Relaxed surfaces of IrRhMg2In2 (P42/nnm)

Miller indices refer to the conventional cell with roughly a = 6.3 Å, c = 5.9 Å. A slab's termination, or an adsorbate's site, needn't be the most stable one. Unless it was free, the lattice is the bulk crystal's, which may come from another functional.

A (110) slab (12 In, 6 Ir, 12 Mg and 6 Rh atoms), relaxed in LDA:
36
Lattice="5.843 0 0 0 8.9515 0 0 0 27.7672" pbc="T T F"
Mg 1.474 0 7.169
In 4.376 0 7.171
In 1.456 2.318 9.341
Mg 4.379 2.259 9.323
In 1.456 6.633 9.341
Mg 4.379 6.692 9.323
Ir 0.045 0 9.356
Rh 2.872 0 9.359
Ir 2.955 4.476 9.57
Rh 5.792 4.476 9.551
In 4.386 0 11.573
Mg 1.456 4.476 11.637
Mg 1.463 0 11.656
In 4.389 4.476 11.711
Ir 2.989 0 13.884
Rh 5.782 0 13.884
In 1.467 2.194 13.884
Mg 4.389 2.271 13.884
Ir 0.07 4.476 13.884
Rh 2.865 4.476 13.884
Mg 4.389 6.681 13.884
In 1.467 6.758 13.884
Mg 1.463 0 16.111
Mg 1.456 4.476 16.131
In 4.389 4.476 16.056
In 4.386 0 16.194
Ir 2.955 4.476 18.197
Rh 5.792 4.476 18.216
Ir 0.045 0 18.411
Rh 2.872 0 18.408
In 1.456 2.318 18.426
Mg 4.379 2.259 18.444
In 1.456 6.633 18.426
Mg 4.379 6.692 18.444
Mg 1.474 0 20.599
In 4.376 0 20.596

A (110) slab (12 In, 6 Ir, 12 Mg and 6 Rh atoms), relaxed in LDA with the first 12 atoms held:
36
Lattice="5.843 0 0 0 8.9515 0 0 0 25.5294" pbc="T T F"
Rh 0 0 11.646
Ir 2.922 0 11.646
In 1.461 2.238 11.646
Mg 4.382 2.238 11.646
Ir 0 4.476 11.646
Rh 2.922 4.476 11.646
In 1.461 6.714 11.646
Mg 4.382 6.714 11.646
Mg 1.461 0 13.884
In 4.382 0 13.884
Mg 1.461 4.476 13.884
In 4.382 4.476 13.884
Mg 4.382 2.238 6.9
Mg 4.382 6.714 6.9
In 1.461 2.238 7.046
In 1.461 6.714 7.046
Ir 0.001 0 7.277
Rh 2.932 0 7.254
Ir 2.921 4.476 7.277
Rh 5.833 4.476 7.254
Mg 1.467 0 9.399
In 4.373 0 9.4
Mg 1.454 4.476 9.399
In 4.392 4.476 9.4
Ir 0.009 0 16.127
Rh 2.914 0 16.119
In 1.461 2.238 16.08
Mg 4.382 2.238 16.1
Rh 0.008 4.476 16.119
Ir 2.913 4.476 16.127
In 1.461 6.714 16.08
Mg 4.382 6.714 16.1
Mg 1.471 0 18.314
In 4.372 0 18.347
Mg 1.451 4.476 18.314
In 4.392 4.476 18.347

A (101) slab (12 In, 6 Ir, 12 Mg and 6 Rh atoms), relaxed in LDA with the first 12 atoms held:
36
Lattice="6.3297 0 0 0 8.6143 0 0 0 25.0735" pbc="T T F"
Rh 3.165 1.638 11.463
Mg 1.582 3.791 11.463
In 4.747 3.791 11.463
Rh 0 5.945 11.463
Mg 1.582 8.099 11.463
In 4.747 8.099 11.463
In 1.582 1.466 13.61
Mg 4.747 1.466 13.61
Ir 3.165 3.619 13.61
In 1.582 5.773 13.61
Mg 4.747 5.773 13.61
Ir 0 7.927 13.61
Mg 1.615 4.106 7.099
In 4.695 4.104 7.102
Mg 1.55 8.413 7.099
In 4.8 8.411 7.102
Rh 6.266 1.952 7.359
Rh 3.228 6.259 7.359
In 1.611 1.771 9.335
Ir 0.01 3.92 9.272
In 1.554 6.078 9.335
Ir 3.155 8.227 9.272
Mg 4.714 1.768 9.354
Mg 4.781 6.075 9.354
Mg 1.626 3.487 15.727
In 4.721 3.485 15.746
Mg 1.539 7.795 15.727
In 4.774 7.792 15.746
Rh 6.32 1.329 15.807
Rh 3.175 5.636 15.807
Ir 0.072 3.328 17.713
Ir 3.093 7.635 17.713
In 1.613 1.166 18.027
Mg 4.729 1.163 18.018
In 1.552 5.473 18.027
Mg 4.765 5.47 18.018

A (210) slab (32 In, 16 Ir, 32 Mg and 16 Rh atoms), relaxed in LDA:
96
Lattice="5.843 0 0 0 28.3071 0 0 0 25.6628" pbc="T T F"
Rh 0.053 27.078 7.356
Ir 2.867 27.098 7.4
In 1.45 0.947 7.757
Mg 4.388 0.788 7.893
In 1.464 14.997 7.945
Mg 1.449 22.026 7.891
Mg 1.452 7.855 7.951
In 4.394 22.277 8.015
Mg 4.381 14.696 8.21
In 4.397 8.638 8.252
Rh 3.001 2.912 8.681
Ir 5.773 2.917 8.705
Mg 4.387 5.184 8.845
Rh 3.029 16.907 8.777
Ir 5.745 16.911 8.798
Mg 4.384 19.194 8.996
In 4.378 11.592 9.216
In 1.467 18.991 9.241
In 4.396 26.021 9.194
In 1.474 4.967 9.273
Mg 1.453 26.346 9.388
Mg 1.461 12.341 9.451
Rh 0.053 21.216 9.939
Ir 2.87 21.223 9.936
Rh 0.001 7.137 9.958
Ir 2.93 7.148 9.963
Mg 1.463 2.05 10.596
In 1.461 9.305 10.607
Mg 1.459 16.174 10.737
In 1.458 23.408 10.684
In 4.37 2.401 10.801
In 4.371 16.527 10.946
Mg 4.379 23.246 10.927
Mg 4.381 9.09 11.193
Rh 2.929 11.339 11.473
Ir 5.837 11.332 11.478
Rh 2.978 25.461 11.45
Ir 5.789 25.462 11.455
Mg 4.376 27.705 11.835
In 4.383 6.034 11.941
Mg 4.377 13.554 11.865
In 4.38 20.322 11.964
Mg 1.463 6.528 12.114
Mg 1.461 20.573 12.124
In 1.456 27.539 12.19
In 1.453 13.383 12.352
Rh 0.029 1.419 12.756
Ir 2.874 1.42 12.759
Rh 0.029 15.565 12.907
Ir 2.874 15.564 12.903
In 1.453 3.601 13.31
Mg 1.463 10.456 13.549
In 1.456 17.752 13.473
Mg 1.461 24.719 13.539
In 4.383 10.95 13.722
In 4.38 24.969 13.698
Mg 4.377 3.43 13.798
Mg 4.376 17.586 13.827
Rh 2.929 5.645 14.19
Ir 5.837 5.652 14.185
Rh 2.978 19.831 14.212
Ir 5.789 19.83 14.208
Mg 4.381 7.895 14.47
In 4.371 0.458 14.717
Mg 4.379 22.045 14.736
Mg 1.459 0.811 14.926
In 4.37 14.584 14.862
In 1.458 21.883 14.979
In 1.461 7.679 15.056
Mg 1.463 14.934 15.067
Rh 0.001 9.848 15.705
Ir 2.93 9.837 15.7
Rh 0.053 24.076 15.724
Ir 2.87 24.068 15.727
Mg 1.461 4.643 16.212
Mg 1.453 18.945 16.275
In 4.378 5.393 16.447
In 1.474 12.017 16.39
In 1.467 26.3 16.422
In 4.396 19.271 16.468
Mg 4.384 26.097 16.667
Mg 4.387 11.801 16.818
Rh 3.029 0.077 16.885
Ir 5.745 0.073 16.865
Rh 3.001 14.072 16.981
Ir 5.773 14.068 16.958
In 4.397 8.346 17.41
Mg 4.381 2.289 17.453
In 4.394 23.015 17.647
In 1.464 1.987 17.718
Mg 1.452 9.13 17.712
Mg 4.388 16.196 17.77
Mg 1.449 23.266 17.772
In 1.45 16.037 17.905
Rh 0.053 18.213 18.307
Ir 2.867 18.193 18.263

A (221) slab (20 In, 10 Ir, 20 Mg and 10 Rh atoms), relaxed in LDA with the first 20 atoms held:
60
Lattice="8.9515 0 0 4.4757 12.5138 0 0 0 24.7892" pbc="T T F"
Rh 4.476 12.04 10.827
Ir 8.951 12.04 10.827
Mg 2.238 0.891 11.35
Mg 6.714 0.891 11.35
In 4.476 7.148 11.35
In 8.951 7.148 11.35
Rh 4.476 2.255 11.872
Ir 8.951 2.255 11.872
In 2.238 3.619 12.395
In 6.714 3.619 12.395
Mg 4.476 9.876 12.395
Mg 8.951 9.876 12.395
Ir 4.476 4.983 12.917
Rh 8.951 4.983 12.917
In 4.476 0.09 13.44
In 8.951 0.09 13.44
Mg 6.714 6.347 13.44
Mg 11.189 6.347 13.44
Rh 4.476 7.711 13.962
Ir 8.951 7.711 13.962
Mg 2.242 2.622 7.296
Mg 6.708 2.622 7.296
Ir 4.475 3.859 7.907
Rh 8.951 3.857 7.87
In 2.237 5.355 8.061
In 6.714 5.355 8.06
Mg 8.952 11.249 8.331
Mg 4.475 11.287 8.329
Rh 4.476 6.579 8.823
Ir 8.951 6.578 8.828
Mg 6.708 8.115 8.845
Mg 11.194 8.115 8.846
In 4.476 1.65 9.226
In 8.952 1.663 9.218
Ir 4.476 9.235 9.806
Rh 8.952 9.219 9.785
Mg 4.475 4.438 10.342
Mg 8.951 4.422 10.317
In 6.715 10.609 10.352
In 11.189 10.609 10.353
Mg 4.476 2.838 14.437
Mg 8.952 2.823 14.416
In 6.715 9.092 14.451
In 11.188 9.092 14.45
Ir 4.476 10.435 14.987
Rh 8.952 10.441 14.989
Mg 6.711 11.884 15.472
Mg 11.192 11.884 15.473
In 4.476 5.529 15.586
In 8.951 5.547 15.598
Ir 4.476 0.738 16.013
Rh 8.952 0.724 16.03
Mg 4.475 8.32 16.506
Mg 8.952 8.359 16.514
In 2.244 2.022 16.837
In 6.709 2.023 16.836
Ir 8.952 3.29 16.837
Rh 4.476 3.298 16.883
In 4.477 11.169 17.576
In 8.951 11.18 17.572

A (100) slab (16 In, 8 Ir, 16 Mg and 8 Rh atoms), relaxed in LDA:
48
Lattice="5.843 0 0 0 12.6593 0 0 0 26.9993" pbc="T T F"
Ir 0 0 7.402
Rh 2.922 0 7.357
Mg 4.381 1.726 8.61
Mg 1.462 10.933 8.61
In 1.48 1.532 8.839
Mg 1.455 4.819 8.789
Mg 4.388 7.841 8.789
In 4.363 11.127 8.839
In 4.38 4.933 8.947
In 1.463 7.726 8.947
Rh 0.009 3.222 10.314
Ir 2.918 3.218 10.332
Ir 2.925 9.441 10.332
Rh 5.834 9.438 10.314
In 4.388 1.493 11.753
In 1.455 11.166 11.753
In 1.46 4.863 11.873
In 4.383 7.796 11.873
Mg 1.462 1.698 11.99
Mg 4.381 10.961 11.99
Mg 4.381 4.638 12.09
Mg 1.462 8.021 12.09
Ir 0 0 13.44
Rh 2.922 0 13.434
Ir 0 6.33 13.56
Rh 2.922 6.33 13.565
Mg 4.381 1.691 14.909
Mg 1.462 10.968 14.909
Mg 1.462 4.632 15.009
Mg 4.381 8.027 15.009
In 1.46 1.466 15.126
In 4.383 11.193 15.126
In 4.388 4.836 15.247
In 1.455 7.823 15.247
Rh 0.009 3.108 16.686
Ir 2.918 3.111 16.667
Ir 2.925 9.548 16.667
Rh 5.834 9.551 16.686
In 4.38 1.396 18.052
In 1.463 11.263 18.052
Mg 1.455 1.511 18.21
In 1.48 4.798 18.16
In 4.363 7.862 18.16
Mg 4.388 11.148 18.21
Mg 4.381 4.603 18.39
Mg 1.462 8.056 18.39
Ir 0 6.33 19.597
Rh 2.922 6.33 19.642
